Relaxed structures: Fm-3m MgO(100) on Fm-3m PbTe(100)

5 cells of MgO(100) on 2 of PbTe(100), with [031] along [001]; the film is strained by −1.7% and −1.7% in the plane and +1.2% along its normal. The learned potential PET-MAD placed the film on the substrate, for up to three pairs of terminations. DFT then relaxed up to 6 Å on each side of the interface, with the rest of the substrate held and the rest of the film rigid, and the same atoms of each slab alone.

The interface (45 Mg, 45 O, 14 Pb and 14 Te atoms), relaxed in r2SCAN+rVV10:
118
Lattice="4.6017 4.6017 0 -4.6017 4.6017 0 0 0 53.76" pbc="T T F"
Te 2.296 2.303 7.053
Te 2.296 6.905 7.053
Pb -0.006 0.011 7.202
Pb -0.006 4.613 7.202
Pb -2.298 2.302 10.175
Pb -2.298 6.903 10.175
Te 0 4.597 10.274
Te 0 9.199 10.274
Pb 0 0 13.567
Te -2.301 2.301 13.567
Te 2.301 2.301 13.567
Pb 0 4.602 13.567
Te 0 0 16.821
Pb -2.301 2.301 16.821
Pb 2.301 2.301 16.821
Te 0 4.602 16.821
Pb 0 0 20.075
Te -2.301 2.301 20.075
Te 2.301 2.301 20.075
Pb 0 4.602 20.075
Pb 2.311 2.314 23.395
Te -4.588 4.6 23.38
Te -0.014 4.589 23.38
Pb 2.29 6.873 23.395
Te 2.311 2.313 26.521
Pb -0.056 4.728 26.504
Te 2.287 6.873 26.521
Pb 0.05 9.057 26.482
O -0.415 5.412 29.681
Mg 1.433 6.35 29.73
Mg -1.359 7.262 29.729
O 0.487 8.196 29.701
Mg -0.432 0.835 29.826
O 1.407 1.73 29.806
O -1.332 2.673 29.807
Mg 0.507 3.568 29.817
Mg -2.266 4.501 29.787
O 2.337 4.505 29.763
O -0.424 0.815 31.913
Mg 1.422 1.742 31.902
Mg -1.348 2.663 31.903
O 0.498 3.59 31.91
O -2.263 4.503 31.898
Mg 2.337 4.503 31.892
Mg -0.421 5.428 31.892
O 1.409 6.346 31.886
O -1.337 7.261 31.885
Mg 0.494 8.18 31.891
Mg -0.423 0.82 34.021
O 1.419 1.743 34.02
O -1.345 2.662 34.02
Mg 0.497 3.584 34.021
Mg -2.264 4.503 34.02
O 2.337 4.503 34.019
O -0.424 5.424 34.019
Mg 1.416 6.343 34.019
Mg -1.342 7.265 34.019
O 0.498 8.183 34.019
O -0.423 0.822 36.141
Mg 1.417 1.742 36.141
Mg -1.344 2.662 36.141
O 0.497 3.583 36.141
O -2.264 4.503 36.141
Mg 2.338 4.503 36.141
Mg -0.423 5.423 36.141
O 1.417 6.343 36.141
O -1.344 7.264 36.141
Mg 0.497 8.184 36.141
Mg -0.423 0.822 38.258
O 1.417 1.742 38.258
O -1.344 2.662 38.258
Mg 0.497 3.583 38.258
Mg -2.264 4.503 38.258
O 2.338 4.503 38.258
O -0.423 5.423 38.258
Mg 1.417 6.343 38.258
Mg -1.344 7.264 38.258
O 0.497 8.184 38.258
O -0.423 0.822 40.375
Mg 1.417 1.742 40.375
Mg -1.344 2.662 40.375
O 0.497 3.583 40.375
O -2.264 4.503 40.375
Mg 2.338 4.503 40.375
Mg -0.423 5.423 40.375
O 1.417 6.343 40.375
O -1.344 7.264 40.375
Mg 0.497 8.184 40.375
Mg -0.425 0.822 42.495
O 1.416 1.742 42.476
O -1.345 2.662 42.476
Mg 0.496 3.583 42.495
Mg -2.265 4.503 42.495
O 2.336 4.503 42.476
O -0.425 5.423 42.476
Mg 1.416 6.344 42.495
Mg -1.345 7.264 42.495
O 0.495 8.184 42.476
O -0.426 0.822 44.589
Mg 1.415 1.742 44.608
Mg -1.346 2.663 44.608
O 0.494 3.583 44.589
O -2.267 4.503 44.589
Mg 2.336 4.503 44.608
Mg -0.425 5.424 44.608
O 1.415 6.344 44.589
O -1.346 7.264 44.589
Mg 0.495 8.185 44.608
Mg -0.425 0.822 46.717
O 1.415 1.743 46.729
O -1.346 2.663 46.729
Mg 0.495 3.583 46.717
Mg -2.266 4.504 46.717
O 2.336 4.504 46.729
O -0.425 5.424 46.729
Mg 1.415 6.344 46.717
Mg -1.346 7.265 46.717
O 0.495 8.185 46.729

The strained slab of Fm-3m MgO(100) alone (45 Mg and 45 O atoms), relaxed in r2SCAN+rVV10:
90
Lattice="4.6017 4.6017 0 -4.6017 4.6017 0 0 0 30.24" pbc="T T F"
O 1.419 1.74 6.613
O -1.342 2.66 6.613
O 2.339 4.501 6.614
O -0.422 5.421 6.613
O 0.498 8.182 6.614
Mg -0.422 0.82 6.652
Mg 0.498 3.58 6.652
Mg -2.263 4.501 6.652
Mg 1.419 6.342 6.652
Mg -1.342 7.262 6.652
O -0.422 0.82 8.761
Mg 1.419 1.74 8.755
Mg -1.342 2.66 8.755
O 0.498 3.58 8.761
O -2.263 4.501 8.761
Mg 2.339 4.501 8.755
Mg -0.422 5.421 8.755
O 1.419 6.341 8.761
O -1.342 7.262 8.761
Mg 0.498 8.182 8.755
Mg -0.422 0.819 10.881
O 1.419 1.74 10.881
O -1.342 2.66 10.881
Mg 0.499 3.58 10.881
Mg -2.263 4.501 10.881
O 2.339 4.501 10.881
O -0.422 5.421 10.881
Mg 1.419 6.341 10.881
Mg -1.342 7.262 10.881
O 0.499 8.182 10.881
O -0.422 0.819 13.003
Mg 1.419 1.74 13.003
Mg -1.342 2.66 13.003
O 0.499 3.58 13.003
O -2.262 4.501 13.003
Mg 2.339 4.501 13.003
Mg -0.422 5.421 13.003
O 1.419 6.341 13.003
O -1.342 7.262 13.003
Mg 0.499 8.182 13.003
Mg -0.422 0.819 15.12
O 1.419 1.74 15.12
O -1.342 2.66 15.12
Mg 0.499 3.58 15.12
Mg -2.262 4.501 15.12
O 2.339 4.501 15.12
O -0.422 5.421 15.12
Mg 1.419 6.341 15.12
Mg -1.342 7.262 15.12
O 0.499 8.182 15.12
O -0.422 0.819 17.237
Mg 1.419 1.74 17.237
Mg -1.342 2.66 17.237
O 0.499 3.58 17.237
O -2.262 4.501 17.237
Mg 2.339 4.501 17.237
Mg -0.422 5.421 17.237
O 1.419 6.341 17.237
O -1.342 7.262 17.237
Mg 0.499 8.182 17.237
O 1.417 1.74 19.338
O -1.343 2.66 19.338
O 2.338 4.501 19.338
O -0.423 5.421 19.338
O 0.497 8.182 19.338
Mg -0.423 0.82 19.357
Mg 0.498 3.58 19.357
Mg -2.264 4.501 19.357
Mg 1.418 6.341 19.357
Mg -1.343 7.262 19.357
O -0.424 0.82 21.45
Mg 1.417 1.74 21.47
Mg -1.344 2.66 21.47
O 0.496 3.581 21.45
O -2.265 4.501 21.45
Mg 2.337 4.501 21.47
Mg -0.424 5.422 21.47
O 1.417 6.342 21.45
O -1.344 7.262 21.45
Mg 0.497 8.183 21.47
Mg -0.424 0.82 23.579
O 1.417 1.741 23.591
O -1.344 2.661 23.591
Mg 0.497 3.581 23.579
Mg -2.264 4.502 23.579
O 2.337 4.502 23.591
O -0.424 5.422 23.591
Mg 1.417 6.342 23.579
Mg -1.344 7.263 23.579
O 0.497 8.183 23.591
